Relaxed structures: Fd-3m LaRu2(111) on P63/mmc MoTe2(0001)

3 cells of LaRu2(111) on 7 of MoTe2(0001), with [1-21] along [5-4-10]; the film is strained by +0.0% and +0.0% in the plane and +0.2% along its normal. The learned potential PET-MAD placed the film on the substrate, for up to three pairs of terminations. DFT then relaxed up to 6 Å on each side of the interface, with the rest of the substrate held and the rest of the film rigid, and the same atoms of each slab alone.

The interface (18 La, 28 Mo, 36 Ru and 56 Te atoms), relaxed in r2SCAN+rVV10:
138
Lattice="-1.7729 9.2123 0 -7.0916 -6.1415 0 0 0 53.76" pbc="T T F"
Te -7.097 -2.047 7.021
Te -3.551 -2.047 7.021
Te -5.324 1.024 7.021
Te -1.778 1.024 7.021
Te -7.097 4.094 7.021
Te -3.551 4.094 7.021
Te -1.778 7.165 7.021
Mo -7.099 -4.094 8.81
Mo -5.326 -1.023 8.81
Mo -1.78 -1.023 8.81
Mo -7.099 2.048 8.81
Mo -3.553 2.048 8.81
Mo -5.326 5.119 8.81
Mo -1.78 5.119 8.81
Te -7.098 -2.047 10.604
Te -3.552 -2.047 10.604
Te -5.325 1.023 10.604
Te -1.779 1.023 10.604
Te -7.098 4.094 10.604
Te -3.552 4.094 10.604
Te -1.779 7.165 10.604
Te -7.092 -4.094 14.082
Te -5.319 -1.024 14.082
Te -1.773 -1.024 14.082
Te -7.092 2.047 14.082
Te -3.546 2.047 14.082
Te -5.319 5.118 14.082
Te -1.773 5.118 14.082
Mo -7.092 -2.047 15.877
Mo -3.546 -2.047 15.877
Mo -5.319 1.024 15.877
Mo -1.773 1.024 15.877
Mo -7.092 4.094 15.877
Mo -3.546 4.094 15.877
Mo -1.773 7.165 15.877
Te -7.092 -4.094 17.672
Te -5.319 -1.024 17.672
Te -1.773 -1.024 17.672
Te -7.092 2.047 17.672
Te -3.546 2.047 17.672
Te -5.319 5.118 17.672
Te -1.773 5.118 17.672
Te -7.092 -2.047 21.202
Te -3.546 -2.047 21.202
Te -5.319 1.024 21.202
Te -1.773 1.024 21.202
Te -7.092 4.094 21.202
Te -3.546 4.094 21.202
Te -1.773 7.165 21.202
Mo -7.092 -4.094 22.997
Mo -5.319 -1.024 22.997
Mo -1.773 -1.024 22.997
Mo -7.092 2.047 22.997
Mo -3.546 2.047 22.997
Mo -5.319 5.118 22.997
Mo -1.773 5.118 22.997
Te -7.092 -2.047 24.792
Te -3.546 -2.047 24.792
Te -5.319 1.024 24.792
Te -1.773 1.024 24.792
Te -7.092 4.094 24.792
Te -3.546 4.094 24.792
Te -1.773 7.165 24.792
Te -5.319 -1.006 28.224
Te -7.08 2.025 28.23
Te -1.749 5.111 28.232
Te -7.124 -4.093 28.31
Te -1.728 -0.982 28.311
Te -3.514 2.005 28.286
Te -5.301 5.118 28.287
Mo -3.558 -1.963 30.039
Mo -7.13 4.033 30.041
Mo -3.465 4.045 30.045
Mo -7.066 -2.008 30.054
Mo -5.326 1.014 30.055
Mo -1.728 7.125 30.055
Mo -1.782 1.038 30.158
Te -5.307 5.124 31.659
Te -6.999 -4.015 31.918
Te -1.726 -1.13 31.916
Te -5.301 -1.021 31.881
Te -7.075 2.044 31.88
Te -3.647 2.076 31.945
Te -1.765 5.11 31.881
Ru -6.474 -3.191 34.505
La -1.746 1 34.509
Ru -4.647 2.08 34.52
Ru -3.038 7.164 34.499
La -7.074 -0.026 34.611
La -5.301 5.087 34.78
Ru -6.172 -4.796 36.306
Ru -5.263 -2.019 36.342
Ru -2.79 -1.481 36.308
Ru -4.369 0.391 36.301
Ru -3.378 3.131 36.305
Ru -0.964 3.583 36.311
Ru -2.583 5.553 36.34
Ru -1.682 8.224 36.293
Ru -6.266 2.519 36.366
La -7.046 -0.043 38.047
La -1.724 0.986 38.034
La -5.277 5.078 38.092
Ru -4.081 -1.064 38.698
Ru -7.643 3.03 38.7
Ru -2.322 4.049 38.7
La -6.446 -3.105 39.136
La -4.661 2.002 39.136
La -2.889 7.132 39.13
Ru -3.775 -2.578 40.812
Ru -7.321 1.516 40.812
Ru -2.002 2.54 40.812
Ru -5.535 -0.546 40.88
Ru -2.911 -0.07 40.857
Ru -0.216 0.478 40.88
Ru -6.457 4.024 40.857
Ru -3.762 4.572 40.88
Ru -1.138 5.048 40.857
La -6.403 -3.137 42.493
La -4.63 1.981 42.493
La -2.857 7.099 42.493
Ru -6.992 -0.078 43.089
Ru -1.673 0.945 43.089
Ru -5.219 5.04 43.089
La -4.034 -1.1 43.571
La -7.58 2.994 43.571
La -2.261 4.018 43.571
Ru -4.98 -3.631 45.307
Ru -6.708 -1.577 45.292
Ru -1.39 -0.554 45.292
Ru -5.814 0.959 45.299
Ru -3.207 1.487 45.307
Ru -0.495 1.982 45.299
Ru -4.936 3.541 45.292
Ru -4.041 6.077 45.299
Ru -1.434 6.605 45.307
La -4.026 -1.111 46.816
La -7.572 2.984 46.816
La -2.253 4.007 46.816

The strained slab of Fd-3m LaRu2(111) alone (18 La and 36 Ru atoms), relaxed in r2SCAN+rVV10:
54
Lattice="-1.7729 9.2123 0 -7.0916 -6.1415 0 0 0 25.6" pbc="T T F"
Ru -6.463 -3.099 6.691
La -7.029 -0.039 6.69
La -1.712 0.987 6.689
Ru -4.689 2.017 6.692
La -5.258 5.084 6.691
Ru -2.915 7.136 6.691
Ru -6.117 -4.756 8.397
Ru -5.161 -2.009 8.398
Ru -2.731 -1.526 8.415
Ru -4.34 0.361 8.397
Ru -6.277 2.569 8.415
Ru -3.388 3.109 8.398
Ru -0.96 3.591 8.416
Ru -2.569 5.48 8.398
Ru -1.613 8.226 8.397
La -7.019 -0.049 10.167
La -1.699 0.976 10.168
La -5.249 5.072 10.168
Ru -4.075 -1.066 10.794
Ru -7.618 3.021 10.793
Ru -2.302 4.049 10.794
La -6.424 -3.115 11.241
La -4.65 2.005 11.24
La -2.879 7.121 11.241
Ru -3.765 -2.58 12.92
Ru -7.311 1.515 12.92
Ru -1.992 2.538 12.92
Ru -5.525 -0.547 12.987
Ru -2.901 -0.072 12.965
Ru -0.206 0.476 12.987
Ru -6.447 4.023 12.965
Ru -3.752 4.571 12.987
Ru -1.129 5.046 12.965
La -6.393 -3.138 14.6
La -4.62 1.98 14.6
La -2.847 7.098 14.6
Ru -6.982 -0.08 15.197
Ru -1.664 0.944 15.197
Ru -5.209 5.038 15.197
La -4.025 -1.102 15.679
La -7.57 2.992 15.679
La -2.252 4.016 15.679
Ru -4.97 -3.632 17.414
Ru -6.699 -1.579 17.4
Ru -1.38 -0.555 17.4
Ru -5.804 0.957 17.407
Ru -3.197 1.486 17.414
Ru -0.485 1.981 17.407
Ru -4.926 3.539 17.4
Ru -4.031 6.075 17.407
Ru -1.425 6.604 17.414
La -4.016 -1.112 18.923
La -7.562 2.982 18.923
La -2.244 4.006 18.923

The interface (18 La, 28 Mo, 36 Ru and 56 Te atoms), relaxed in r2SCAN+rVV10:
138
Lattice="-1.7729 9.2123 0 -7.0916 -6.1415 0 0 0 53.76" pbc="T T F"
Te -7.097 -2.047 6.863
Te -3.551 -2.047 6.863
Te -5.324 1.024 6.863
Te -1.778 1.024 6.863
Te -7.097 4.094 6.863
Te -3.551 4.094 6.863
Te -1.778 7.165 6.863
Mo -7.099 -4.094 8.653
Mo -5.326 -1.023 8.653
Mo -1.78 -1.023 8.653
Mo -7.099 2.048 8.653
Mo -3.553 2.048 8.653
Mo -5.326 5.119 8.653
Mo -1.78 5.119 8.653
Te -7.098 -2.047 10.447
Te -3.552 -2.047 10.447
Te -5.325 1.023 10.447
Te -1.779 1.023 10.447
Te -7.098 4.094 10.447
Te -3.552 4.094 10.447
Te -1.779 7.165 10.447
Te -7.092 -4.094 13.925
Te -5.319 -1.024 13.925
Te -1.773 -1.024 13.925
Te -7.092 2.047 13.925
Te -3.546 2.047 13.925
Te -5.319 5.118 13.925
Te -1.773 5.118 13.925
Mo -7.092 -2.047 15.72
Mo -3.546 -2.047 15.72
Mo -5.319 1.024 15.72
Mo -1.773 1.024 15.72
Mo -7.092 4.094 15.72
Mo -3.546 4.094 15.72
Mo -1.773 7.165 15.72
Te -7.092 -4.094 17.515
Te -5.319 -1.024 17.515
Te -1.773 -1.024 17.515
Te -7.092 2.047 17.515
Te -3.546 2.047 17.515
Te -5.319 5.118 17.515
Te -1.773 5.118 17.515
Te -7.092 -2.047 21.044
Te -3.546 -2.047 21.044
Te -5.319 1.024 21.044
Te -1.773 1.024 21.044
Te -7.092 4.094 21.044
Te -3.546 4.094 21.044
Te -1.773 7.165 21.044
Mo -7.092 -4.094 22.84
Mo -5.319 -1.024 22.84
Mo -1.773 -1.024 22.84
Mo -7.092 2.047 22.84
Mo -3.546 2.047 22.84
Mo -5.319 5.118 22.84
Mo -1.773 5.118 22.84
Te -7.092 -2.047 24.635
Te -3.546 -2.047 24.635
Te -5.319 1.024 24.635
Te -1.773 1.024 24.635
Te -7.092 4.094 24.635
Te -3.546 4.094 24.635
Te -1.773 7.165 24.635
Te -7.037 -4.119 28.11
Te -5.274 -1.066 28.139
Te -1.746 -1.078 28.112
Te -7.092 2.034 28.104
Te -5.285 5.069 28.081
Te -1.742 5.091 28.132
Te -3.491 2.03 28.154
Mo -3.486 -2.16 29.92
Mo -7.071 -2.097 29.925
Mo -5.341 1.021 29.892
Mo -1.668 0.955 29.91
Mo -7.037 4.078 29.919
Mo -3.545 4.127 29.933
Mo -1.755 7.136 29.927
Te -3.5 1.982 31.613
Te -7.042 -4.134 31.728
Te -1.76 -1.065 31.717
Te -5.272 -1.037 31.656
Te -7.051 2.038 31.705
Te -5.308 5.08 31.786
Te -1.728 5.095 31.75
La -3.384 3.528 34.534
La -5.473 -2.811 34.571
La -1.717 7.795 34.58
Ru -1.638 0.905 36.141
Ru -6.278 -4.994 36.232
Ru -4.807 0.404 36.246
Ru -0.952 3.353 36.212
Ru -2.731 -1.319 36.263
Ru -7.084 -0.433 36.316
Ru -6.022 2.581 36.266
Ru -5.23 5.052 36.255
Ru -2.782 5.755 36.305
La -5.178 -2.336 37.962
La -3.353 2.925 37.967
La -1.613 8.026 38.015
Ru -2.793 -0.216 38.437
Ru -8.039 -1.115 38.468
Ru -6.301 3.812 38.456
La -5.688 0.817 39.107
La -0.423 1.857 39.109
La -3.972 5.954 39.135
Ru -4.847 -3.77 40.749
Ru -6.633 -1.708 40.682
Ru -3.92 -1.181 40.727
Ru -1.314 -0.684 40.682
Ru -3.074 1.348 40.749
Ru -7.465 2.914 40.727
Ru -4.86 3.41 40.682
Ru -2.147 3.937 40.727
Ru -1.301 6.466 40.749
La -5.717 0.836 42.448
La -0.398 1.859 42.448
La -3.944 5.953 42.448
Ru -5.115 -2.225 42.803
Ru -3.342 2.893 42.803
Ru -1.569 8.011 42.803
La -2.76 -0.187 43.538
La -6.306 3.908 43.538
La -0.987 4.931 43.538
Ru -6.219 -3.146 45.204
Ru -3.755 -2.707 45.182
Ru -5.424 -0.779 45.21
Ru -0.105 0.244 45.21
Ru -7.301 1.387 45.182
Ru -4.446 1.972 45.204
Ru -1.982 2.411 45.182
Ru -3.651 4.339 45.21
Ru -2.673 7.09 45.204
La -2.783 -0.168 46.984
Ru -5.703 0.883 46.95
Ru -0.385 1.907 46.95
La -6.329 3.927 46.984
La -1.01 4.95 46.984
Ru -3.93 6.001 46.95

The strained slab of Fd-3m LaRu2(111) alone (18 La and 36 Ru atoms), relaxed in r2SCAN+rVV10:
54
Lattice="-1.7729 9.2123 0 -7.0916 -6.1415 0 0 0 25.6" pbc="T T F"
La -5.226 -1.722 6.633
La -3.452 3.394 6.633
La -1.685 8.513 6.633
Ru -6.061 -4.701 8.159
Ru -2.469 -1.79 8.211
Ru -7.041 -0.141 8.189
Ru -4.29 0.416 8.16
Ru -1.72 0.882 8.19
Ru -6.014 2.305 8.211
Ru -0.694 3.329 8.211
Ru -5.267 4.975 8.188
Ru -2.517 5.534 8.16
La -5.096 -2.365 9.933
La -3.324 2.753 9.933
La -1.551 7.872 9.933
Ru -2.704 -0.382 10.36
Ru -6.25 3.712 10.36
Ru -0.931 4.736 10.36
La -5.69 0.669 11.032
La -0.371 1.693 11.032
La -3.917 5.787 11.032
Ru -6.62 -1.85 12.61
Ru -1.301 -0.827 12.61
Ru -4.847 3.268 12.61
Ru -4.834 -3.912 12.677
Ru -3.906 -1.323 12.655
Ru -3.061 1.206 12.677
Ru -7.452 2.771 12.655
Ru -2.134 3.795 12.655
Ru -1.288 6.324 12.677
La -5.704 0.693 14.377
La -0.385 1.716 14.377
La -3.931 5.811 14.377
Ru -5.102 -2.367 14.731
Ru -3.329 2.751 14.731
Ru -1.556 7.868 14.731
La -2.747 -0.33 15.466
La -6.292 3.765 15.466
La -0.974 4.788 15.466
Ru -6.206 -3.289 17.132
Ru -3.742 -2.85 17.11
Ru -5.411 -0.922 17.138
Ru -0.092 0.102 17.138
Ru -7.288 1.245 17.11
Ru -4.433 1.829 17.132
Ru -1.969 2.268 17.11
Ru -3.638 4.196 17.138
Ru -2.66 6.947 17.132
La -2.769 -0.31 18.912
Ru -5.69 0.74 18.878
Ru -0.371 1.764 18.878
La -6.315 3.784 18.912
La -0.997 4.808 18.912
Ru -3.917 5.858 18.878
